Relaxed surfaces of InAl4As5 (P21)

Miller indices refer to the conventional cell with roughly a = 7.0 Å, b = 13.3 Å, c = 10.7 Å, beta = 109.1°. A slab's termination, or an adsorbate's site, needn't be the most stable one. Unless it was free, the lattice is the bulk crystal's, which may come from another functional.

A (001) slab (32 Al, 40 As and 8 In atoms), relaxed in r2SCAN+rVV10:
80
Lattice="7.0202 0 0 0 13.2957 0 0 0 32.6529" pbc="T T F"
As 0.305 2.481 6.95
As 4.6 5.976 7.005
As 6.888 9.218 7.032
As 2.404 12.419 7.104
Al 0.333 0.187 7.657
In 5.081 3.528 7.669
Al 6.711 6.909 7.654
Al 1.934 10.169 7.787
Al 1.166 3.261 9.116
As 1.243 5.74 9.084
Al 3.538 6.611 9.12
Al 5.856 9.948 9.134
As 5.767 12.413 9.122
Al 3.454 13.209 9.17
As 3.449 2.372 9.348
As 3.528 9.081 9.258
As 7.006 2.61 11.206
As 4.533 5.743 11.213
As 7.014 9.254 11.225
Al 4.633 3.281 11.309
In 7.018 6.617 11.262
Al 2.366 9.928 11.274
As 2.47 12.394 11.279
In 7.01 13.274 11.295
As 3.549 9.021 13.204
As 3.481 2.452 13.311
Al 1.162 3.291 13.253
Al 3.516 6.573 13.278
Al 5.821 9.931 13.265
Al 3.502 13.288 13.306
As 1.214 5.751 13.412
As 5.774 12.385 13.424
As 6.951 2.41 15.183
Al 4.671 3.287 15.301
As 4.687 5.762 15.288
Al 6.994 6.614 15.34
As 6.883 9.06 15.298
In 2.333 9.936 15.336
As 2.311 12.561 15.313
Al 6.986 13.262 15.356
In 1.176 3.288 17.317
As 1.198 5.913 17.34
Al 3.543 6.614 17.297
Al 3.535 13.262 17.313
As 3.646 2.412 17.355
Al 5.859 9.935 17.352
As 5.842 12.41 17.365
As 3.578 9.058 17.47
As 4.756 5.737 19.229
As 2.295 12.398 19.241
Al 0.007 6.64 19.347
As 0.028 9.1 19.342
As 6.981 2.373 19.449
Al 4.708 3.283 19.388
Al 2.347 9.939 19.4
Al 7.014 13.221 19.375
Al 5.896 9.928 21.344
As 3.515 2.606 21.428
Al 1.143 3.28 21.379
As 1.039 5.746 21.374
In 3.519 6.626 21.358
As 3.523 9.258 21.447
As 5.996 12.39 21.44
In 3.511 13.265 21.391
As 0.06 9.02 23.305
As 7.001 2.434 23.395
Al 4.673 3.3 23.519
As 4.763 5.765 23.531
Al 0.055 6.562 23.483
Al 2.343 9.909 23.537
Al 6.991 13.259 23.533
As 2.266 12.388 23.568
Al 1.575 3.521 24.866
Al 3.818 0.261 24.999
Al 3.176 6.835 24.996
In 5.448 10.176 24.984
As 1.105 5.771 25.548
As 3.641 2.57 25.621
As 5.929 12.623 25.648
As 3.204 9.129 25.702
